Relaxed structures from a DFT study of interstitial H in amorphous InGaZnO4 of low density (4.75 g/cm³)

They can include metastable forms and reference structures, such as a clean host or a free molecule. Learned potentials proposed many of the starting structures, and made any amorphous part.

A periodic cell (24 Ga, 1 H, 24 In, 96 O and 24 Zn atoms, charge +1), relaxed in r2SCAN:
169
Lattice="13.8357 0 0 0 13.8357 0 0 0 13.8357" pbc="T T T"
O 7.124 5.62 0.096
O 8.627 8.651 0.145
O 5.327 11.461 0.218
O 13.287 10.248 0.258
In 2.847 7.369 0.353
Zn 1.385 10.55 0.547
O 11.776 7.917 0.602
O 3.054 9.522 0.643
O 10.25 11.353 0.722
O 0.842 7.487 0.773
Zn 8.642 4.706 0.948
Ga 8.664 10.363 0.965
Zn 5.939 6.446 1.205
O 9.814 6.155 1.314
In 11.534 9.85 1.332
O 8.318 2.962 1.668
Zn 8.036 13.465 1.688
O 13.323 5.375 1.823
O 4.197 6.777 1.822
Zn 11.635 6.275 1.963
Zn 8.732 7.651 2.001
O 7.607 11.476 1.969
Ga 5.78 11.835 1.954
O 6.091 13.649 2.167
O 9.624 9.355 2.473
O 1.245 10.846 2.522
Zn 0.675 6.69 2.602
O 7.088 7.016 2.648
O 3.944 4.026 2.794
O 12.091 10.477 3.249
O 4.616 11.249 3.209
O 8.572 0.553 3.335
Ga 3.836 5.743 3.332
Ga 8.207 2.399 3.353
Ga 2.822 10.965 3.446
Ga 13.808 9.99 3.53
Ga 5.926 0.549 3.809
O 11.253 6.766 3.817
O 0.171 8.17 3.752
O 4.167 1.016 4.03
O 6.394 2.387 3.986
Ga 4.435 2.847 4.004
O 2.18 6.269 4.045
O 3.105 9.343 4.292
In 10.302 10.17 4.307
Ga 6.613 6.965 4.398
O 5.101 5.957 4.733
O 9.199 3.124 4.787
Zn 9.745 7.04 4.832
O 2.346 12.193 4.789
Zn 12.681 7.163 4.921
Zn 4.837 9.872 4.852
O 8.799 11.531 4.926
Ga 8.562 13.342 4.856
O 6.324 8.664 4.951
O 8.132 6.083 5.14
In 1.745 8.243 5.344
O 6.762 13.609 5.299
Zn 3.206 13.815 5.307
O 0.33 10.153 5.397
O 9.258 8.799 5.526
O 1.721 1.262 5.588
O 12.514 2.191 5.628
H 6.487 3.048 5.558
O 13.35 13.072 5.642
O 3.821 3.447 5.687
Zn 1.794 5.39 5.733
O 9.991 0.198 5.795
Zn 10.525 2.087 5.82
Ga 8.377 4.421 5.815
In 7.548 10.043 5.86
Ga 0.937 11.843 5.866
Ga 13.825 0.985 6.035
O 0.348 6.752 6.142
O 11.238 10.71 6.187
O 5.742 11.007 6.174
O 6.7 3.722 6.255
In 11.397 12.694 6.376
Zn 13.073 3.796 6.511
O 11.681 7.994 6.515
Ga 2.471 2.579 6.607
In 4.989 5.008 6.704
Zn 12.764 9.67 6.741
Ga 5.866 12.733 6.723
O 1.136 3.901 6.846
O 4.29 13.607 6.943
O 11.779 5.051 7.012
O 2.593 8.816 7.183
O 3.061 5.743 7.258
O 8.876 4.392 7.576
In 9.997 8.803 7.601
O 5.669 6.833 7.692
O 1.143 11.693 7.656
O 10.638 2.436 7.817
In 12.822 6.797 7.843
O 0.021 1.092 7.939
O 7.955 9.661 7.922
O 2.974 1.948 8.224
Ga 10.627 4.238 8.221
O 7.006 12.785 8.175
Zn 12.022 1.374 8.264
O 8.993 7.146 8.344
In 3.778 7.549 8.263
O 11.77 13.267 8.344
O 13.517 8.991 8.399
Zn 1.479 9.876 8.385
O 5.306 3.897 8.577
In 7.352 3.63 8.769
In 1.788 5.032 8.841
In 7.069 7.848 8.852
In 0.233 13.081 8.916
In 3.609 13.754 8.899
O 10.841 10.085 9.083
Zn 7.894 11.153 9.097
O 13.686 5.439 9.182
O 3.886 11.636 9.271
Ga 4.009 2.902 9.409
O 11.647 7.415 9.556
Ga 7.721 13.757 9.557
O 7.464 1.739 9.663
O 2.512 6.805 9.774
O 5.013 8.534 9.831
Ga 12.298 9.156 9.848
O 10.817 4.753 9.941
In 11.078 12.016 9.874
O 9.061 12.55 9.922
Ga 4.939 10.408 10.066
O 13.204 11.673 10.136
O 1.932 13.397 10.071
O 4.614 1.377 10.251
O 2.827 3.975 10.291
O 7.799 4.95 10.273
In 9.401 6.4 10.251
O 1.843 9.639 10.282
O 6.678 10.702 10.524
O 7.758 7.774 10.843
In 12.493 5.951 10.859
Ga 1.774 7.947 11.016
In 2.363 11.563 10.996
Ga 6.206 1.528 11.15
O 6.746 13.605 11.217
O 5.126 5.798 11.642
Ga 5 7.611 11.561
O 12.422 9.446 11.624
Zn 3.298 5.123 11.761
O 0.269 7.17 11.819
O 4.266 10.923 11.784
O 11.351 12.52 11.902
O 10.519 6.412 12.002
In 6.976 4.716 12.134
O 3.246 7.954 12.182
In 13.105 11.341 12.249
Zn 7.654 9.023 12.295
In 6.347 11.898 12.268
O 6.576 2.655 12.479
O 12.642 4.672 12.517
Zn 10.739 4.462 12.565
O 1.282 11.64 12.735
O 5.729 8.72 12.869
O 8.127 11.037 12.915
O 9.077 3.796 12.97
In 9.64 12.542 12.953
Zn 13.243 8.387 13.186
O 2.32 5.414 13.336
Ga 4.411 9.96 13.392
Zn 10.106 7.395 13.54
Zn 8.244 2.149 13.647
In 0.284 5.528 13.711
O 8.59 0.247 13.802

A periodic cell (24 Ga, 1 H, 24 In, 96 O and 24 Zn atoms, charge +1), relaxed in HSE06:
169
Lattice="13.8357 0 0 0 13.8357 0 0 0 13.8357" pbc="T T T"
O 7.106 5.576 0.106
O 8.631 8.655 0.138
O 13.281 10.259 0.239
O 5.334 11.459 0.202
In 2.831 7.353 0.341
Zn 1.379 10.587 0.541
O 11.777 7.93 0.606
O 3.029 9.509 0.592
O 10.253 11.344 0.733
O 0.84 7.446 0.77
Zn 8.658 4.696 0.935
Ga 8.667 10.359 0.966
Zn 5.935 6.411 1.23
O 9.813 6.159 1.312
In 11.54 9.852 1.325
O 8.343 2.957 1.68
Zn 8.037 13.46 1.698
O 13.315 5.363 1.831
O 4.176 6.756 1.806
Ga 5.775 11.837 1.94
Zn 11.623 6.26 1.993
Zn 8.72 7.652 1.985
O 7.597 11.47 1.951
O 6.089 13.641 2.176
O 9.619 9.358 2.475
O 1.244 10.845 2.525
Zn 0.677 6.682 2.607
O 7.086 7.006 2.655
O 3.945 4.031 2.807
O 12.087 10.452 3.238
O 4.602 11.228 3.173
O 8.562 0.552 3.347
Ga 3.83 5.747 3.338
Ga 8.213 2.401 3.361
Ga 13.806 9.99 3.53
Ga 2.812 10.977 3.459
Ga 5.934 0.558 3.809
O 0.176 8.172 3.757
O 11.254 6.729 3.851
O 4.176 1.02 4.033
O 6.396 2.391 3.979
Ga 4.433 2.847 4.007
O 2.182 6.275 4.057
O 3.099 9.366 4.314
In 10.294 10.185 4.297
Ga 6.622 6.958 4.403
O 5.099 5.968 4.737
O 9.197 3.13 4.794
Zn 4.864 9.872 4.807
O 2.33 12.212 4.784
Zn 9.76 7.048 4.875
Zn 12.684 7.181 4.931
O 6.348 8.665 4.939
O 8.79 11.529 4.918
Ga 8.56 13.341 4.864
O 8.142 6.084 5.151
In 1.742 8.261 5.346
O 6.763 13.617 5.301
Zn 3.198 13.831 5.311
O 0.325 10.163 5.39
H 6.485 3.071 5.53
O 9.279 8.819 5.542
O 1.718 1.278 5.606
O 12.527 2.204 5.609
O 13.349 13.088 5.64
O 3.825 3.449 5.689
O 9.998 0.193 5.785
Zn 10.54 2.086 5.807
Ga 8.374 4.419 5.824
Zn 1.796 5.409 5.755
In 7.556 10.038 5.862
Ga 0.925 11.852 5.86
Ga 13.822 0.997 6.039
O 11.255 10.738 6.145
O 5.764 11.015 6.144
O 6.691 3.739 6.228
O 0.356 6.776 6.154
In 11.407 12.706 6.369
Zn 13.069 3.802 6.508
O 11.677 8.001 6.537
Ga 2.469 2.597 6.614
In 4.994 5.006 6.706
Zn 12.752 9.684 6.745
Ga 5.864 12.732 6.716
O 1.136 3.911 6.857
O 4.282 13.587 6.948
O 11.788 5.064 7.035
O 2.593 8.807 7.183
O 3.078 5.728 7.274
O 8.868 4.372 7.588
In 9.991 8.791 7.616
O 1.118 11.694 7.648
O 5.668 6.835 7.706
O 10.671 2.456 7.802
In 12.833 6.806 7.847
O 13.831 1.078 7.942
O 7.947 9.648 7.919
O 2.994 1.95 8.217
Ga 10.629 4.245 8.226
O 6.987 12.791 8.177
Zn 11.993 1.344 8.308
In 3.78 7.549 8.25
O 11.743 13.253 8.337
O 8.994 7.146 8.366
O 13.514 9.004 8.4
Zn 1.483 9.877 8.387
O 5.333 3.884 8.569
In 7.364 3.627 8.801
In 1.794 5.049 8.855
In 7.071 7.845 8.852
In 0.246 13.085 8.913
In 3.62 13.756 8.901
O 10.85 10.086 9.062
Zn 7.868 11.154 9.087
O 13.698 5.455 9.184
O 3.894 11.648 9.291
Ga 4.022 2.904 9.399
O 11.666 7.413 9.557
Ga 7.721 13.751 9.553
O 7.468 1.731 9.669
O 2.488 6.842 9.734
O 5.001 8.531 9.835
Ga 12.295 9.154 9.842
O 10.815 4.753 9.948
In 11.07 12.012 9.872
O 9.062 12.546 9.877
Ga 4.923 10.401 10.08
O 13.188 11.727 10.143
O 1.944 13.395 10.055
O 4.622 1.379 10.245
O 2.85 3.99 10.277
O 7.806 4.93 10.308
In 9.391 6.389 10.264
O 1.843 9.664 10.294
O 6.663 10.703 10.524
O 7.762 7.774 10.827
In 12.509 5.96 10.856
Ga 1.767 7.959 11.002
In 2.366 11.581 11.006
Ga 6.208 1.511 11.153
O 6.751 13.594 11.218
Ga 4.978 7.595 11.553
O 12.423 9.476 11.605
O 5.124 5.784 11.658
Zn 3.307 5.075 11.805
O 0.262 7.197 11.804
O 4.254 10.924 11.787
O 11.331 12.508 11.899
O 10.522 6.409 11.992
In 6.96 4.691 12.151
O 3.229 7.9 12.173
In 13.101 11.357 12.237
Zn 7.642 9.004 12.298
In 6.36 11.889 12.261
O 6.576 2.639 12.477
Zn 10.747 4.441 12.5
O 12.661 4.677 12.497
O 1.266 11.679 12.726
O 5.709 8.716 12.847
O 8.138 11.051 12.912
O 9.097 3.778 12.971
In 9.654 12.539 12.982
Zn 13.234 8.394 13.175
O 2.298 5.383 13.352
Ga 4.41 9.962 13.388
Zn 10.122 7.383 13.545
Zn 8.268 2.143 13.659
In 0.276 5.493 13.734
O 8.621 0.241 13.82

A periodic cell (24 Ga, 1 H, 24 In, 96 O and 24 Zn atoms, charge -1), relaxed in r2SCAN:
169
Lattice="13.8357 0 0 0 13.8357 0 0 0 13.8357" pbc="T T T"
O 7.139 5.5 0.123
O 8.627 8.667 0.152
O 5.345 11.57 0.234
O 13.284 10.272 0.274
In 2.885 7.395 0.379
O 11.787 7.931 0.611
Zn 1.392 10.539 0.562
O 3.087 9.566 0.664
O 10.255 11.35 0.727
O 0.878 7.525 0.811
Zn 8.734 4.661 0.896
Ga 8.652 10.379 0.987
Zn 5.96 6.326 1.241
O 9.818 6.177 1.311
In 11.531 9.853 1.354
O 8.822 2.879 1.564
Zn 8.062 13.52 1.715
O 13.326 5.404 1.81
O 4.239 6.8 1.828
Zn 11.633 6.288 1.986
Zn 8.706 7.649 2.007
O 7.601 11.516 1.963
Ga 5.787 11.963 1.996
O 6.142 13.749 2.264
O 9.612 9.36 2.477
O 1.243 10.817 2.538
Zn 0.715 6.668 2.623
O 7.076 7.007 2.664
O 4.064 4.061 2.763
O 4.609 11.221 3.157
O 8.939 0.462 3.258
Ga 8.541 2.335 3.266
Ga 3.872 5.737 3.335
O 12.101 10.438 3.275
H 1.765 2.564 3.457
Ga 2.826 10.948 3.46
Ga 13.823 9.952 3.562
Ga 5.947 0.966 3.788
O 6.822 2.516 3.754
Ga 3.268 2.814 3.773
O 11.235 6.79 3.838
O 0.182 8.138 3.785
O 2.19 6.253 4.042
O 4.164 1.189 4.098
O 3.119 9.347 4.338
In 10.309 10.114 4.331
Ga 6.612 6.928 4.428
O 9.355 3.144 4.796
O 5.037 6.039 4.782
Zn 4.894 9.874 4.791
O 2.354 12.219 4.763
Ga 8.579 13.363 4.799
Zn 9.694 6.903 4.851
Zn 12.688 7.116 4.942
O 6.366 8.659 4.942
O 8.845 11.534 4.948
O 8.085 5.966 5.118
O 6.794 13.726 5.199
Zn 3.286 13.819 5.283
In 1.798 8.141 5.35
O 0.363 10.15 5.409
O 9.273 8.73 5.534
O 3.35 3.624 5.593
O 12.515 2.153 5.681
Zn 1.87 5.234 5.742
O 13.32 13.024 5.673
O 1.721 1.122 5.757
Ga 8.194 4.231 5.771
O 9.937 0.194 5.894
Zn 10.507 2.082 5.922
In 7.583 10.035 5.861
Ga 0.961 11.849 5.861
Ga 13.796 0.929 6.09
O 0.376 6.658 6.13
O 5.806 11.067 6.076
O 11.24 10.672 6.21
In 11.34 12.665 6.383
O 6.611 3.727 6.518
O 11.732 7.996 6.528
Zn 13.022 3.755 6.592
In 4.93 4.906 6.649
Ga 5.947 12.808 6.606
Ga 2.351 2.539 6.723
Zn 12.803 9.669 6.736
O 4.334 13.581 6.929
O 1.043 3.86 7.05
O 11.793 5.063 7.085
O 2.597 8.741 7.211
O 3.052 5.732 7.304
O 8.907 4.354 7.514
In 10.029 8.786 7.605
O 1.197 11.682 7.65
O 5.68 6.825 7.7
In 12.866 6.794 7.846
O 10.685 2.432 7.907
O 7.972 9.663 7.925
O 0.027 1.061 8
O 7.025 12.807 8.119
Ga 10.582 4.251 8.243
Zn 12.037 1.341 8.335
O 2.995 1.889 8.271
In 3.808 7.492 8.299
O 11.792 13.232 8.341
O 9.008 7.15 8.358
O 13.547 9.016 8.408
Zn 1.524 9.861 8.375
In 7.216 3.704 8.614
O 5.129 3.978 8.724
In 7.073 7.831 8.841
In 1.792 5.006 8.882
In 0.26 13.038 8.918
In 3.653 13.713 8.885
O 10.846 10.092 9.091
Zn 7.88 11.19 9.06
O 13.731 5.544 9.261
O 3.896 11.6 9.273
Ga 3.935 2.87 9.514
O 11.659 7.452 9.538
Ga 7.738 13.813 9.481
O 7.417 1.786 9.583
Ga 12.319 9.183 9.845
O 2.595 6.74 9.882
O 5.022 8.543 9.864
In 11.071 12.019 9.875
O 9.071 12.591 9.86
O 10.813 4.769 9.978
Ga 4.97 10.409 10.092
O 13.204 11.652 10.144
O 1.961 13.364 10.07
O 7.738 4.965 10.202
O 4.588 1.335 10.312
In 9.361 6.38 10.26
O 1.859 9.623 10.285
O 2.706 3.906 10.393
O 6.706 10.738 10.527
In 12.486 6.03 10.875
O 7.741 7.784 10.853
Ga 1.812 7.944 11.047
In 2.386 11.542 11.005
Ga 6.233 1.548 11.104
O 6.788 13.625 11.161
Ga 5.03 7.648 11.6
O 12.421 9.449 11.632
Zn 3.292 5.186 11.717
O 5.135 5.835 11.71
O 4.295 10.96 11.804
O 0.289 7.211 11.859
O 11.357 12.529 11.904
O 10.513 6.461 11.992
In 6.987 4.697 12.097
O 3.273 8.006 12.219
Zn 7.675 9.064 12.283
In 13.11 11.339 12.252
In 6.38 11.961 12.27
Zn 10.752 4.465 12.442
O 6.607 2.639 12.464
O 12.652 4.718 12.505
O 1.289 11.629 12.74
O 9.083 3.815 12.835
O 5.756 8.788 12.885
O 8.138 11.043 12.909
In 9.649 12.543 12.967
Zn 13.257 8.415 13.212
O 2.329 5.461 13.326
Ga 4.457 10.034 13.439
Zn 8.334 2.151 13.595
Zn 10.11 7.411 13.552
In 0.298 5.577 13.705
O 8.541 0.223 13.756

A periodic cell (24 Ga, 1 H, 24 In, 96 O and 24 Zn atoms, charge -1), relaxed in HSE06:
169
Lattice="13.8357 0 0 0 13.8357 0 0 0 13.8357" pbc="T T T"
O 7.129 5.464 0.124
O 8.632 8.669 0.145
O 5.351 11.559 0.214
O 13.28 10.282 0.258
In 2.868 7.379 0.37
O 11.789 7.942 0.612
O 3.062 9.552 0.612
Zn 1.388 10.581 0.559
O 10.256 11.337 0.733
O 0.875 7.486 0.806
Zn 8.752 4.653 0.878
Ga 8.656 10.37 0.986
O 9.816 6.179 1.309
Zn 5.958 6.29 1.258
In 11.537 9.852 1.347
O 8.84 2.879 1.577
Zn 8.06 13.51 1.725
O 13.319 5.391 1.818
O 4.22 6.779 1.811
O 7.591 11.503 1.944
Zn 11.619 6.267 2.012
Zn 8.692 7.649 1.988
Ga 5.781 11.954 1.978
O 6.136 13.732 2.263
O 9.609 9.36 2.479
O 1.244 10.821 2.543
Zn 0.711 6.666 2.627
O 7.07 7.001 2.666
O 4.046 4.067 2.768
O 4.595 11.206 3.126
O 8.93 0.462 3.266
Ga 8.54 2.337 3.271
Ga 3.866 5.742 3.34
O 12.096 10.415 3.263
H 1.764 2.548 3.456
Ga 2.817 10.963 3.476
Ga 13.821 9.957 3.562
O 6.817 2.5 3.733
Ga 5.945 0.956 3.781
Ga 3.271 2.809 3.774
O 0.186 8.145 3.791
O 11.241 6.745 3.869
O 4.166 1.184 4.095
O 2.195 6.266 4.057
In 10.298 10.136 4.318
Ga 6.619 6.923 4.428
O 3.112 9.369 4.356
O 9.341 3.143 4.808
O 5.046 6.033 4.781
Zn 4.912 9.874 4.759
O 2.342 12.235 4.765
Ga 8.579 13.364 4.806
Zn 9.709 6.918 4.888
O 6.381 8.659 4.934
O 8.831 11.532 4.937
Zn 12.692 7.133 4.955
O 8.095 5.972 5.124
O 6.796 13.729 5.202
Zn 3.276 0 5.296
In 1.796 8.153 5.348
O 0.353 10.166 5.402
O 9.288 8.753 5.543
O 3.353 3.622 5.596
O 12.529 2.171 5.67
O 13.319 13.043 5.673
O 1.715 1.141 5.776
Ga 8.208 4.245 5.79
Zn 1.882 5.246 5.759
O 9.951 0.187 5.882
Zn 10.525 2.081 5.908
In 7.585 10.033 5.857
Ga 0.95 11.859 5.859
Ga 13.792 0.943 6.097
O 0.385 6.68 6.144
O 5.822 11.074 6.055
O 11.249 10.696 6.175
In 11.352 12.673 6.379
O 6.625 3.75 6.532
O 11.729 8.002 6.55
Zn 13.026 3.762 6.606
In 4.938 4.901 6.649
Ga 5.946 12.809 6.602
Ga 2.352 2.556 6.733
Zn 12.793 9.681 6.739
O 4.332 13.569 6.938
O 1.052 3.874 7.067
O 11.803 5.072 7.117
O 2.598 8.742 7.203
O 3.077 5.72 7.315
O 8.912 4.355 7.538
In 10.025 8.787 7.61
O 1.172 11.687 7.645
O 5.684 6.844 7.708
O 10.717 2.449 7.894
In 12.876 6.802 7.853
O 7.968 9.661 7.916
O -0.001 1.049 8.006
O 7.015 12.817 8.119
O 3.006 1.893 8.269
Ga 10.59 4.252 8.259
In 3.812 7.501 8.277
O 11.763 13.216 8.338
Zn 12.004 1.305 8.377
O 9.014 7.166 8.379
O 13.545 9.03 8.409
Zn 1.529 9.863 8.379
In 7.223 3.7 8.627
O 5.147 3.962 8.719
In 7.078 7.841 8.838
In 1.801 5.032 8.895
In 0.275 13.047 8.921
In 3.663 13.718 8.889
O 10.857 10.093 9.075
Zn 7.857 11.194 9.051
O 13.74 5.552 9.261
O 3.901 11.615 9.29
Ga 3.942 2.872 9.508
O 11.682 7.447 9.543
Ga 7.739 13.809 9.48
O 7.419 1.779 9.586
O 2.563 6.795 9.821
Ga 12.319 9.179 9.838
O 9.073 12.589 9.827
O 5.008 8.542 9.868
In 11.065 12.012 9.877
O 10.81 4.759 10.002
Ga 4.95 10.402 10.104
O 1.972 13.366 10.06
O 7.747 4.946 10.225
O 13.192 11.711 10.155
O 4.593 1.337 10.306
In 9.347 6.376 10.267
O 1.858 9.652 10.301
O 2.729 3.928 10.384
O 6.686 10.742 10.521
O 7.74 7.787 10.834
In 12.51 6.044 10.877
Ga 1.808 7.957 11.03
In 2.387 11.564 11.018
Ga 6.235 1.534 11.104
O 6.791 13.616 11.163
Ga 5.009 7.626 11.588
O 12.43 9.477 11.614
O 5.135 5.815 11.721
Zn 3.308 5.124 11.788
O 0.289 7.233 11.848
O 4.28 10.959 11.806
O 11.337 12.514 11.905
O 10.51 6.461 11.975
In 6.985 4.668 12.108
O 3.258 7.943 12.21
In 13.108 11.355 12.244
Zn 10.747 4.437 12.323
Zn 7.661 9.045 12.289
In 6.389 11.949 12.26
O 6.602 2.624 12.461
O 12.666 4.723 12.484
O 1.274 11.673 12.735
O 9.096 3.795 12.83
O 5.735 8.778 12.862
O 8.145 11.051 12.902
In 9.658 12.536 12.992
Zn 13.254 8.422 13.204
O 2.305 5.425 13.356
Ga 4.455 10.028 13.43
Zn 8.361 2.142 13.607
Zn 10.127 7.393 13.554
In 0.284 5.544 13.724
O 8.572 0.216 13.772

A periodic cell (24 Ga, 24 In, 96 O and 24 Zn atoms), relaxed in r2SCAN:
168
Lattice="13.8357 0 0 0 13.8357 0 0 0 13.8357" pbc="T T T"
O 7.129 5.576 0.09
O 8.64 8.646 0.151
O 5.351 11.465 0.215
O 13.294 10.254 0.27
In 2.865 7.377 0.377
O 11.787 7.913 0.606
Zn 1.395 10.543 0.559
O 3.075 9.54 0.668
O 10.266 11.343 0.722
O 0.859 7.502 0.801
Zn 8.67 4.69 0.927
Ga 8.678 10.356 0.971
Zn 5.947 6.393 1.213
O 9.823 6.154 1.318
In 11.544 9.84 1.346
O 8.433 2.94 1.66
Zn 8.044 13.47 1.691
O 13.33 5.384 1.834
O 4.212 6.765 1.833
Zn 11.64 6.278 1.982
Zn 8.727 7.641 2.008
O 7.624 11.468 1.973
Ga 5.796 11.823 1.957
O 6.097 13.632 2.158
O 9.635 9.343 2.476
O 1.254 10.836 2.535
Zn 0.695 6.683 2.624
O 7.087 6.998 2.649
O 4.009 4.023 2.848
O 4.629 11.22 3.202
O 8.614 0.539 3.326
O 12.103 10.464 3.262
Ga 8.241 2.402 3.357
Ga 3.856 5.737 3.357
Ga 13.82 9.978 3.547
Ga 2.837 10.95 3.455
Ga 5.95 0.57 3.789
O 6.432 2.381 3.848
O 11.25 6.789 3.833
O 0.178 8.16 3.772
O 4.211 1.056 4.09
Ga 4.573 2.892 4.093
O 2.187 6.262 4.055
O 3.117 9.336 4.315
In 10.318 10.126 4.324
Ga 6.619 6.942 4.409
O 9.176 3.117 4.824
O 5.087 5.984 4.77
Zn 9.721 6.961 4.845
Zn 4.863 9.855 4.846
O 2.364 12.197 4.783
Ga 8.58 13.33 4.845
Zn 12.685 7.154 4.942
O 6.359 8.665 4.924
O 8.83 11.514 4.933
O 8.112 6.026 5.129
O 6.777 13.583 5.266
Zn 3.229 13.821 5.3
In 1.762 8.221 5.363
O 0.349 10.153 5.408
O 9.277 8.758 5.541
O 1.733 1.252 5.604
O 12.516 2.178 5.645
O 13.364 13.064 5.639
O 3.789 3.496 5.707
Zn 1.839 5.361 5.747
O 9.997 0.192 5.804
Zn 10.5 2.101 5.857
Ga 8.25 4.352 5.877
In 7.572 10.028 5.866
Ga 0.958 11.845 5.866
Ga 0.001 0.978 6.041
O 0.369 6.734 6.146
O 11.256 10.699 6.194
O 5.763 10.995 6.172
In 11.405 12.687 6.365
Zn 13.101 3.773 6.529
O 11.713 7.996 6.537
Ga 2.494 2.564 6.626
O 6.667 3.777 6.553
Ga 5.881 12.732 6.699
In 5.009 4.996 6.768
Zn 12.787 9.674 6.755
O 1.158 3.888 6.88
O 4.294 13.576 6.946
O 11.841 5.041 7.053
O 2.597 8.807 7.207
O 3.066 5.763 7.284
O 8.954 4.419 7.586
In 10.02 8.791 7.616
O 5.674 6.885 7.707
O 1.166 11.696 7.656
O 10.665 2.419 7.846
O 0.044 1.082 7.946
In 12.858 6.795 7.855
O 7.979 9.669 7.93
O 2.982 1.918 8.244
Ga 10.653 4.229 8.237
O 7.009 12.792 8.162
Zn 12.048 1.36 8.268
In 3.788 7.551 8.295
O 11.801 13.249 8.334
O 9.002 7.163 8.379
O 13.539 9.008 8.414
Zn 1.499 9.886 8.396
In 7.265 3.669 8.656
O 5.181 3.994 8.778
In 1.816 5.021 8.861
In 7.079 7.862 8.871
In 0.25 13.072 8.919
In 3.626 13.74 8.903
O 10.856 10.088 9.093
Zn 7.898 11.178 9.083
O 13.732 5.482 9.219
O 3.885 11.621 9.275
Ga 3.945 2.88 9.492
Ga 7.731 13.791 9.526
O 7.423 1.763 9.616
O 11.672 7.423 9.556
O 2.57 6.772 9.844
O 5.013 8.545 9.864
Ga 12.313 9.161 9.857
In 11.086 12.022 9.871
O 9.076 12.58 9.885
O 10.854 4.743 9.967
Ga 4.952 10.413 10.08
O 13.214 11.674 10.148
O 1.943 13.386 10.08
O 7.783 4.919 10.241
O 4.583 1.344 10.303
In 9.38 6.346 10.255
O 1.854 9.632 10.295
O 2.71 3.914 10.37
O 6.694 10.716 10.521
In 12.503 5.968 10.869
O 7.734 7.745 10.87
Ga 1.799 7.946 11.043
In 2.372 11.557 11.007
Ga 6.216 1.539 11.124
O 6.777 13.615 11.203
Ga 5.015 7.616 11.583
O 12.429 9.45 11.635
Zn 3.283 5.136 11.744
O 5.112 5.805 11.685
O 0.284 7.186 11.843
O 4.279 10.939 11.793
O 11.359 12.525 11.903
O 10.515 6.417 11.996
In 6.968 4.701 12.106
O 3.265 7.998 12.217
Zn 7.666 9.016 12.303
In 13.111 11.343 12.257
In 6.371 11.917 12.266
O 6.587 2.641 12.477
Zn 10.752 4.453 12.53
O 12.654 4.69 12.528
O 1.289 11.637 12.748
O 9.093 3.788 12.942
O 5.745 8.731 12.883
O 8.143 11.032 12.912
In 9.651 12.538 12.96
Zn 13.254 8.396 13.199
O 2.326 5.438 13.342
Ga 4.423 9.967 13.397
Zn 10.115 7.385 13.545
Zn 8.258 2.149 13.643
In 0.294 5.549 13.722
O 8.593 0.238 13.797
